Relaxed structures from a DFT study of Al on Zr's site in a stack of orthorhombic Hf0.5Zr0.5O2 between TiN(111) electrodes

They can include metastable forms and reference structures, such as a clean host or a free molecule. Learned potentials proposed many of the starting structures, and made any amorphous part.

A periodic cell (AlHf36N60O144Ti80Zr35, net moment 0.2 μB), relaxed in r2SCAN:
356
Lattice="15.1531 0 0 0 10.5307 0 -2.4378 1.1262 24.9902" pbc="T T T"
Ti 5.714 0.173 0.003
Ti 8.804 0.15 0.005
Ti 1.156 2.757 0.034
Ti 4.138 2.843 0.036
Ti 10.206 2.763 0.023
Ti 1.159 8.028 0.035
Ti 4.154 8.109 0.028
Ti 10.289 8.089 0.002
Ti 2.733 0.171 0.082
Ti 2.721 5.429 0.073
N 10.271 6.296 1.005
N 1.173 1.024 1.136
N 10.303 1.02 1.092
N 13.31 1.047 1.089
N 4.215 1.08 1.135
N 7.236 1.086 1.063
N 2.659 3.673 1.145
N 5.704 3.716 1.088
N 8.742 3.694 1.076
N 11.775 3.66 1.065
N 14.797 3.664 1.092
N 1.173 6.291 1.136
N 4.204 6.337 1.131
N 7.229 6.342 1.077
N 13.293 6.292 1.067
N 2.665 8.941 1.149
N 8.746 8.942 1.077
N 11.798 8.914 1.094
N 14.814 8.935 1.117
N 5.712 8.978 1.105
Ti 10.265 4.578 2.248
Ti 8.744 7.188 2.236
Ti 2.681 1.944 2.342
Ti 8.738 1.931 2.284
Ti 11.792 1.925 2.271
Ti 14.802 1.911 2.314
Ti 5.711 1.952 2.29
Ti 1.175 4.548 2.324
Ti 13.303 4.533 2.265
Ti 4.201 4.572 2.337
Ti 7.237 4.554 2.277
Ti 2.679 7.204 2.344
Ti 5.717 7.224 2.277
Ti 11.788 7.188 2.259
Ti 14.802 7.168 2.317
Ti 1.166 9.819 2.325
Ti 4.213 9.84 2.333
Ti 7.237 9.83 2.278
Ti 10.27 9.835 2.306
Ti 13.307 9.797 2.282
N 5.725 0.2 3.539
N 8.756 0.183 3.519
N 11.79 0.164 3.523
N 7.241 2.811 3.524
N 10.271 2.802 3.512
N 13.295 2.8 3.531
N 8.758 5.44 3.498
N 11.78 5.427 3.504
N 14.804 5.428 3.549
N 5.718 5.45 3.529
N 7.244 8.079 3.51
N 10.269 8.063 3.505
N 13.289 8.057 3.533
N -0.344 0.166 3.555
N 2.683 0.167 3.575
N 1.165 2.8 3.572
N 4.201 2.806 3.573
N 2.68 5.429 3.577
N 1.166 8.063 3.57
N 4.2 8.068 3.564
Ti 8.769 3.682 4.745
Ti 7.236 6.315 4.72
Ti 10.269 6.344 4.732
Ti 8.754 8.955 4.735
Ti 1.18 1.04 4.833
Ti 4.189 1.045 4.808
Ti 7.258 1.034 4.761
Ti 13.272 1.02 4.776
Ti 10.27 1.063 4.764
Ti -0.352 3.685 4.771
Ti 2.702 3.692 4.835
Ti 5.723 3.663 4.798
Ti 11.776 3.677 4.766
Ti 1.187 6.305 4.829
Ti 4.193 6.297 4.815
Ti 13.266 6.285 4.77
Ti -0.352 8.95 4.781
Ti 2.696 8.95 4.83
Ti 11.774 8.932 4.778
Ti 5.724 8.952 4.775
N 11.794 1.94 5.948
N 10.279 4.542 5.939
N 7.252 4.566 5.903
N 8.757 7.199 5.925
N 11.778 7.205 5.945
N 10.255 9.805 5.94
N 7.242 9.875 5.934
N -0.363 1.914 5.985
N 2.7 1.893 6.024
N 5.773 1.943 5.99
N 8.767 1.926 5.965
N 4.219 4.535 6.013
N 1.168 4.561 5.998
N 13.246 4.582 5.982
N -0.375 7.183 5.976
N 2.687 7.159 6.008
N 5.736 7.205 5.955
N 1.153 9.821 5.994
N 4.215 9.809 5.982
N 13.254 9.834 5.976
Ti 5.781 5.422 7.024
Ti 8.762 5.406 7.022
Ti 7.26 8.14 7.003
Ti 5.689 10.723 7.046
Ti 10.307 2.714 7.125
Ti 1.149 2.814 7.138
Ti 7.349 2.888 7.138
Ti 13.336 2.856 7.073
Ti -0.399 5.415 7.095
Ti 11.712 5.508 7.061
Ti 10.287 8.015 7.115
Ti 1.129 8.074 7.142
Ti 4.247 8.081 7.135
Ti 13.306 8.114 7.072
Ti -0.419 10.676 7.108
Ti 8.785 10.698 7.088
Ti 11.725 10.753 7.062
Ti 4.265 2.791 7.174
Ti 2.704 5.37 7.193
Ti 2.71 10.609 7.189
O 5.895 3.721 8.223
O 7.259 6.36 8.163
O 5.867 9.016 8.185
O 1.231 1.109 8.341
O 8.86 3.758 8.328
O 10.268 0.984 8.357
O -0.514 3.527 8.418
O 10.096 6.265 8.414
O 1.177 6.392 8.358
O -0.561 8.751 8.442
O 8.734 8.841 8.45
O 4.26 0.924 8.508
Zr 2.673 2.262 9.556
Zr 10.37 4.498 9.599
Zr 0.744 4.731 9.58
Zr 2.609 7.54 9.584
Zr 10.39 9.815 9.571
Zr 0.717 9.985 9.571
Al 7.628 1.614 9.824
Zr 13.049 1.737 9.818
Zr 13.066 7.068 9.828
Zr 8.008 7.18 9.82
Zr 4.782 9.67 9.807
Zr 4.918 4.418 9.858
O 11.709 3.208 10.648
O 6.481 0.486 10.666
O 6.684 3.018 10.743
O 6.599 5.796 10.692
O 11.675 8.49 10.688
O 11.615 0.582 10.833
O 11.671 5.85 10.801
O 6.591 8.407 10.754
O 8.954 0.685 10.922
O 1.715 0.723 11.013
O 1.357 3.272 10.977
O -0.849 5.58 11.022
O 9.107 5.884 11.047
O 1.74 5.985 11.048
O 1.271 8.539 11.015
O -0.879 10.824 11.045
O 3.979 2.926 11.173
O 9.24 3.315 11.155
O 9.169 8.501 11.163
O 3.918 8.176 11.272
O 14.001 2.822 11.402
O 13.944 8.069 11.496
O 4.263 10.725 11.617
O 4.35 5.42 11.668
Hf 7.717 4.442 11.948
Hf 5.451 1.781 12.045
Hf 10.441 1.899 11.984
Hf 12.861 4.425 12.008
Hf 5.462 7.066 12.047
Hf 10.545 7.139 12.047
Hf 7.696 9.776 11.966
Hf 12.841 9.716 12.052
Hf 0.425 1.801 12.193
Hf 2.662 4.449 12.187
Hf 0.415 7.057 12.217
Hf 2.63 9.698 12.173
O 11.452 3.292 13.243
O 6.835 0.68 13.266
O 11.836 0.653 13.309
O 6.401 3.322 13.256
O 6.858 5.949 13.269
O 11.858 5.914 13.287
O 6.402 8.591 13.268
O 11.454 8.562 13.284
O 1.373 3.173 13.471
O 1.716 5.801 13.51
O 1.36 8.434 13.499
O 1.708 11.077 13.496
O 9.443 1.369 13.731
O -1.311 3.981 13.835
O 8.785 4.008 13.778
O 9.482 6.644 13.778
O 8.789 9.283 13.761
O -0.672 1.287 13.902
O 4.479 1.41 13.945
O -0.663 6.547 13.936
O 4.486 6.688 13.949
O -1.323 9.261 13.883
O 3.723 3.956 13.954
O 3.706 9.236 13.964
Zr 12.82 2.217 14.584
Zr 7.775 2.252 14.571
Zr 5.417 4.876 14.562
Zr 10.463 4.859 14.572
Zr 7.784 7.515 14.563
Zr 12.841 7.491 14.614
Zr 5.394 10.127 14.583
Zr 10.458 10.134 14.579
Zr 2.773 2.176 14.739
Zr 2.773 7.444 14.745
Zr 0.334 4.794 14.759
Zr 0.342 10.071 14.758
O 6.43 3.494 15.849
O 6.81 0.85 15.865
O 11.826 0.861 15.885
O 11.466 3.485 15.853
O 6.82 6.112 15.861
O 11.831 6.12 15.874
O 6.429 8.754 15.858
O 11.463 8.756 15.867
O 1.711 0.863 16.018
O 1.382 3.487 16.032
O 1.713 6.127 16.024
O 1.373 8.753 16.043
O 8.823 2.819 16.346
O 8.822 8.088 16.345
O -1.276 2.814 16.381
O 4.399 5.429 16.377
O 9.452 5.438 16.368
O -1.285 8.071 16.41
O 4.395 10.693 16.393
O 9.437 10.718 16.358
O 3.769 2.803 16.473
O -0.674 5.444 16.492
O 3.769 8.075 16.474
O -0.677 10.714 16.49
Hf 5.453 1.895 17.117
Hf 10.465 1.903 17.137
Hf 7.787 4.527 17.128
Hf 5.454 7.158 17.107
Hf 10.47 7.17 17.123
Hf 7.779 9.799 17.129
Hf 2.759 4.543 17.225
Hf 12.808 4.52 17.152
Hf 2.752 9.804 17.233
Hf 12.806 9.791 17.162
Hf 0.361 1.905 17.257
Hf 0.366 7.167 17.267
O 6.457 3.24 18.404
O 11.46 3.273 18.426
O 6.788 5.882 18.431
O 11.814 5.902 18.428
O 6.441 8.51 18.424
O 11.458 8.53 18.43
O 6.785 11.149 18.45
O 11.806 11.164 18.441
O 1.7 5.821 18.529
O 1.7 11.093 18.524
O 1.391 3.194 18.586
O 1.395 8.459 18.589
O 4.403 1.356 18.818
O 4.397 6.621 18.795
O 9.431 1.385 18.883
O -1.306 3.985 18.895
O 3.778 3.969 18.934
O 8.795 3.998 18.92
O 9.432 6.635 18.867
O 3.774 9.241 18.947
O -1.309 9.255 18.903
O 8.794 9.27 18.888
O -0.67 1.352 19.003
O -0.666 6.618 19.012
Zr 7.788 2.228 19.737
Zr 12.823 2.253 19.713
Zr 5.412 4.87 19.672
Zr 10.441 4.895 19.692
Zr 7.79 7.48 19.702
Zr 12.819 7.52 19.715
Zr 5.399 10.147 19.698
Zr 10.431 10.148 19.705
Zr 2.825 2.171 19.778
Zr 0.332 4.812 19.79
Zr 2.838 7.429 19.78
Zr 0.335 10.079 19.785
O 1.657 0.95 21.047
O 6.394 3.546 20.995
O 11.842 6.175 21.045
O 11.38 3.544 21.062
O 4.168 5.762 21.135
O 6.735 6.148 21.103
O 1.662 6.213 21.062
O 6.387 8.787 21.067
O 11.405 8.818 21.064
O 6.712 11.428 21.111
O 11.868 11.447 21.064
O 1.38 3.59 21.226
O 1.367 8.85 21.222
O 4.161 11.022 21.168
O 8.881 8.198 21.329
O -1.285 2.981 21.39
O 3.833 3.069 21.428
O 9.37 5.611 21.387
O -1.283 8.244 21.395
O 3.824 8.318 21.434
O 9.396 10.901 21.374
O 8.811 2.919 21.471
O -0.756 5.521 21.484
O -0.743 10.786 21.488
Hf 7.86 9.8 22.125
Hf 0.237 1.939 22.174
Hf 5.312 2.007 22.235
Hf 7.84 4.602 22.176
Hf 2.814 4.717 22.221
Hf 0.228 7.194 22.183
Hf 5.316 7.229 22.227
Hf 2.793 9.951 22.21
Hf 10.456 2.002 22.253
Hf 12.756 4.647 22.281
Hf 10.428 7.249 22.262
Hf 12.77 9.903 22.272
O 12.251 3.043 23.626
O 6.399 3.063 23.65
O 4.684 5.692 23.627
O 11.111 5.655 23.581
O 12.282 8.316 23.636
O 11.037 10.936 23.602
O 1.687 5.741 23.688
O 1.684 11.02 23.675
O 4.816 11.07 23.671
O 0.269 3.056 23.85
O 7.825 11.001 23.773
O 0.282 8.33 23.851
Ti 10.838 3.92 24.919
Ti 4.79 4.018 24.924
Ti 9.367 6.502 24.918
Ti 6.253 6.575 24.936
Ti 12.407 6.57 24.941
Ti 10.899 9.192 24.937
Ti 4.745 9.286 24.92
Ti 9.391 1.206 24.988
Ti 12.389 1.3 24.952
Ti 3.288 6.592 24.977

A periodic cell (AlHf36N60O144Ti80Zr35, net moment 0.2 μB), relaxed in r2SCAN:
356
Lattice="15.1531 0 0 0 10.5307 0 -2.4378 1.1262 24.9902" pbc="T T T"
Ti 11.801 0.1 0.001
Ti 5.695 0.194 0.002
Ti 8.787 0.167 0.007
Ti 1.134 2.772 0.031
Ti 10.189 2.781 0.025
Ti 4.119 2.862 0.028
Ti 1.133 8.044 0.026
Ti 4.134 8.126 0.018
Ti 10.263 8.11 0.009
Ti 2.714 0.191 0.079
Ti 2.699 5.447 0.066
N 10.249 6.314 1.008
N 1.149 1.04 1.131
N 10.278 1.04 1.099
N 4.197 1.102 1.129
N 7.215 1.107 1.064
N 13.29 1.066 1.091
N 2.638 3.691 1.137
N 5.684 3.735 1.083
N 8.723 3.711 1.079
N 11.753 3.678 1.068
N 14.773 3.678 1.088
N 1.149 6.306 1.126
N 13.268 6.311 1.064
N 4.183 6.359 1.122
N 7.21 6.362 1.075
N 11.775 8.932 1.095
N 2.641 8.963 1.139
N 5.691 9.002 1.1
N 8.725 8.962 1.083
N 14.789 8.953 1.113
Ti 8.721 7.21 2.239
Ti 8.716 1.95 2.292
Ti 11.77 1.944 2.273
Ti 14.779 1.932 2.321
Ti 2.664 1.961 2.332
Ti 5.683 1.968 2.296
Ti 1.149 4.567 2.31
Ti 4.181 4.595 2.322
Ti 7.217 4.575 2.273
Ti 10.242 4.595 2.254
Ti 13.279 4.551 2.264
Ti 2.655 7.228 2.324
Ti 5.698 7.247 2.267
Ti 11.764 7.207 2.262
Ti 14.779 7.189 2.309
Ti 1.14 9.84 2.319
Ti 13.282 9.812 2.281
Ti 4.191 9.864 2.324
Ti 7.221 9.852 2.278
Ti 10.253 9.853 2.306
N 5.706 0.223 3.536
N 8.731 0.205 3.527
N 11.764 0.186 3.532
N 7.22 2.833 3.526
N 10.248 2.823 3.518
N 13.271 2.819 3.535
N 11.755 5.444 3.507
N 14.776 5.445 3.542
N 5.703 5.472 3.516
N 8.737 5.459 3.502
N 4.177 8.096 3.544
N 7.224 8.101 3.506
N 10.245 8.081 3.51
N 13.265 8.076 3.533
N 2.662 0.191 3.569
N 14.785 0.185 3.555
N 1.14 2.821 3.561
N 4.184 2.83 3.561
N 2.652 5.455 3.555
N 1.137 8.085 3.558
Ti 7.221 6.333 4.713
Ti 10.245 6.358 4.741
Ti 8.728 8.977 4.736
Ti 13.253 1.039 4.779
Ti 1.16 1.073 4.825
Ti 4.176 1.065 4.814
Ti 7.215 1.069 4.782
Ti 10.233 1.09 4.768
Ti -0.373 3.705 4.777
Ti 2.658 3.711 4.793
Ti 5.724 3.697 4.784
Ti 8.739 3.71 4.756
Ti 11.758 3.691 4.773
Ti 1.147 6.332 4.8
Ti 4.175 6.326 4.783
Ti 13.237 6.302 4.772
Ti -0.378 8.971 4.78
Ti 2.662 8.962 4.806
Ti 5.701 8.983 4.758
Ti 11.749 8.951 4.781
N 4.195 4.603 5.944
N 7.216 4.59 5.927
N 5.707 7.237 5.921
N 8.734 7.215 5.933
N 11.752 7.221 5.947
N 10.23 9.821 5.943
N 7.219 9.882 5.94
N -0.374 1.929 5.992
N 2.699 1.929 6.016
N 5.717 1.981 6.045
N 8.731 1.956 5.977
N 11.776 1.96 5.957
N 1.144 4.582 5.981
N 10.254 4.56 5.953
N 13.224 4.6 5.989
N -0.4 7.202 5.972
N 2.652 7.194 5.97
N 1.125 9.834 5.984
N 4.193 9.815 5.973
N 13.233 9.851 5.979
Ti 8.721 5.415 7.041
Ti 5.748 5.5 7.016
Ti 7.216 8.125 7
Ti 10.279 2.729 7.136
Ti 1.159 2.813 7.149
Ti 4.236 2.939 7.073
Ti 7.362 2.869 7.129
Ti 13.331 2.872 7.082
Ti -0.409 5.43 7.092
Ti 2.668 5.454 7.122
Ti 11.689 5.527 7.07
Ti 10.266 8.028 7.119
Ti 1.112 8.078 7.147
Ti 4.215 8.078 7.104
Ti 13.279 8.126 7.072
Ti -0.437 10.687 7.12
Ti 5.673 10.699 7.061
Ti 8.769 10.702 7.092
Ti 11.704 10.77 7.059
Ti 2.677 10.642 7.152
O 7.204 6.379 8.184
O 5.828 8.991 8.167
O 10.251 0.986 8.363
O 1.255 1.093 8.367
O -0.489 3.545 8.416
O 8.829 3.766 8.356
O 10.038 6.281 8.446
O 1.123 6.393 8.355
O -0.595 8.731 8.464
O 8.723 8.865 8.456
O 4.087 0.461 8.576
O 4.576 2.769 8.958
Zr 2.776 2.137 9.647
Zr 10.37 4.495 9.618
Zr 0.833 4.676 9.564
Zr 2.604 7.463 9.607
Zr 10.394 9.82 9.581
Zr 0.709 9.955 9.572
Al 7.598 1.597 9.811
Zr 13.075 1.727 9.828
Zr 5.042 4.471 9.817
Zr 13.093 7.076 9.832
Zr 8.075 7.167 9.8
Zr 4.784 9.53 9.857
O 11.738 3.209 10.638
O 6.717 3.02 10.738
O 6.664 5.763 10.7
O 11.705 8.493 10.68
O 6.494 10.988 10.673
O 11.637 0.578 10.831
O 11.7 5.85 10.79
O 6.623 8.364 10.755
O 8.965 0.686 10.912
O 1.744 0.682 11.002
O 1.388 3.228 10.962
O -0.825 5.571 10.975
O 1.264 8.497 11.011
O 1.756 5.929 11.061
O 9.146 5.877 11.07
O -0.856 10.807 11.052
O 9.282 3.32 11.178
O 9.203 8.503 11.161
O 3.901 8.081 11.343
O 3.899 2.842 11.441
O 14.026 2.806 11.412
O 13.949 8.045 11.535
O 4.398 5.378 11.644
O 4.296 10.65 11.643
Hf 10.462 1.888 11.988
Hf 7.748 4.423 11.968
Hf 12.892 4.419 11.998
Hf 7.709 9.764 11.963
Hf 5.46 1.758 12.053
Hf 5.499 7.027 12.057
Hf 10.574 7.132 12.05
Hf 12.863 9.707 12.065
Hf 0.457 1.782 12.195
Hf 2.709 4.413 12.193
Hf 0.434 7.021 12.221
Hf 2.645 9.65 12.182
O 11.479 3.284 13.237
O 11.857 0.644 13.309
O 6.859 0.654 13.279
O 6.427 3.297 13.262
O 6.887 5.926 13.284
O 11.883 5.904 13.28
O 6.423 8.571 13.27
O 11.475 8.555 13.288
O 1.39 3.161 13.471
O 1.739 5.793 13.522
O 1.37 8.413 13.5
O 1.732 11.06 13.486
O 9.465 1.354 13.728
O -1.288 3.971 13.831
O 8.809 3.989 13.801
O 9.511 6.632 13.783
O 8.811 9.267 13.763
O -0.647 1.275 13.901
O -0.645 6.527 13.938
O -1.307 9.255 13.9
O 4.517 1.39 13.982
O 3.726 3.969 14.021
O 4.513 6.659 13.958
O 3.714 9.215 13.989
Zr 7.792 2.228 14.576
Zr 12.845 2.208 14.581
Zr 10.489 4.847 14.571
Zr 5.442 4.855 14.58
Zr 7.808 7.5 14.566
Zr 12.864 7.48 14.614
Zr 5.413 10.104 14.587
Zr 10.477 10.121 14.581
Zr 2.801 2.166 14.735
Zr 2.794 7.419 14.743
Zr 0.362 4.777 14.759
Zr 0.369 10.057 14.758
O 11.488 3.471 15.85
O 6.835 0.827 15.873
O 11.852 0.848 15.885
O 6.452 3.469 15.857
O 6.847 6.094 15.868
O 11.856 6.106 15.872
O 6.451 8.733 15.862
O 11.484 8.742 15.867
O 1.738 0.843 16.01
O 1.399 3.465 16.034
O 1.74 6.105 16.031
O 1.391 8.731 16.042
O 8.844 8.076 16.349
O -1.255 2.801 16.382
O 8.843 2.803 16.356
O 4.436 5.407 16.407
O 9.479 5.424 16.373
O -1.267 8.055 16.417
O 4.429 10.665 16.416
O 9.461 10.705 16.361
O 3.781 2.776 16.493
O -0.649 5.429 16.496
O 3.785 8.048 16.484
O -0.65 10.7 16.494
Hf 5.475 1.878 17.12
Hf 10.489 1.893 17.135
Hf 7.81 4.513 17.129
Hf 5.478 7.145 17.113
Hf 10.493 7.159 17.12
Hf 7.798 9.787 17.13
Hf 2.78 4.526 17.225
Hf 12.831 4.508 17.151
Hf 2.773 9.785 17.229
Hf 12.827 9.781 17.16
Hf 0.387 1.892 17.252
Hf 0.389 7.152 17.265
O 6.476 3.232 18.408
O 11.48 3.265 18.424
O 6.815 5.873 18.436
O 11.837 5.895 18.428
O 6.462 8.503 18.429
O 11.478 8.523 18.427
O 11.829 11.155 18.444
O 1.725 5.814 18.531
O 1.725 11.087 18.517
O 6.81 11.139 18.454
O 1.408 3.187 18.586
O 1.412 8.452 18.588
O 4.432 1.354 18.832
O 4.428 6.622 18.812
O 9.453 1.38 18.884
O -1.29 3.978 18.901
O 3.793 3.964 18.944
O 8.814 3.991 18.925
O 9.455 6.632 18.867
O -1.292 9.25 18.908
O 8.814 9.262 18.891
O -0.648 1.347 19.002
O -0.644 6.611 19.014
O 3.789 9.234 18.953
Zr 7.808 2.221 19.736
Zr 12.843 2.245 19.713
Zr 5.431 4.865 19.67
Zr 10.46 4.891 19.688
Zr 7.813 7.472 19.704
Zr 12.837 7.513 19.71
Zr 5.417 10.14 19.697
Zr 10.446 10.144 19.703
Zr 2.844 2.165 19.775
Zr 0.353 4.807 19.787
Zr 2.856 7.423 19.779
Zr 0.357 10.075 19.778
O 6.409 3.542 20.998
O 11.858 6.17 21.047
O 1.675 11.476 21.04
O 11.393 3.54 21.056
O 4.187 5.75 21.14
O 6.749 6.145 21.104
O 1.679 6.207 21.059
O 6.4 8.784 21.072
O 11.419 8.813 21.057
O 6.725 11.425 21.11
O 11.882 11.442 21.073
O 1.39 3.584 21.228
O 1.377 8.846 21.223
O 4.179 11.01 21.172
O 8.894 8.198 21.335
O -1.277 2.973 21.397
O 3.84 3.061 21.439
O 9.383 5.612 21.381
O -1.275 8.236 21.399
O 3.83 8.311 21.442
O 9.405 10.901 21.37
O 8.823 2.917 21.474
O -0.739 5.516 21.484
O -0.724 10.782 21.484
Hf 7.872 9.801 22.126
Hf 0.257 1.934 22.175
Hf 5.326 2.002 22.227
Hf 7.855 4.603 22.173
Hf 2.822 4.717 22.222
Hf 0.246 7.189 22.184
Hf 5.328 7.225 22.222
Hf 2.8 9.951 22.21
Hf 10.467 2.004 22.255
Hf 12.771 4.641 22.273
Hf 10.445 7.252 22.261
Hf 12.791 9.894 22.257
O 12.232 3.049 23.625
O 4.671 5.708 23.633
O 11.098 5.661 23.581
O 12.26 8.323 23.629
O 11.005 10.951 23.616
O 6.38 3.073 23.656
O 1.675 5.759 23.677
O 1.67 11.04 23.663
O 4.799 11.089 23.677
O 0.247 3.069 23.844
O 0.26 8.346 23.844
O 7.806 11.011 23.771
Ti 10.812 3.939 24.914
Ti 4.775 4.037 24.928
Ti 9.342 6.519 24.914
Ti 6.235 6.592 24.941
Ti 12.381 6.586 24.937
Ti 10.874 9.212 24.933
Ti 4.725 9.305 24.921
Ti 12.363 1.316 24.953
Ti 3.271 6.616 24.968
